Relaxed crystal structures

Lu2Mn12P7 (P-6), relaxed in r2SCAN:
{"group": "P-6", "cell": {"a": 9.584, "c": 3.628}, "sites": [["Lu", "1a", 0, 0, 0], ["Lu", "1d", "1/3", "2/3", 0.5], ["Mn", "3j", 0.0992, 0.3822, 0], ["Mn", "3j", 0.3908, 0.2187, 0], ["Mn", "3k", 0.0521, 0.7653, 0.5], ["Mn", "3k", 0.5337, 0.1034, 0.5], ["P", "1e", "2/3", "1/3", 0], ["P", "3j", 0.0859, 0.6206, 0], ["P", "3k", 0.2455, 0.0443, 0.5]]}
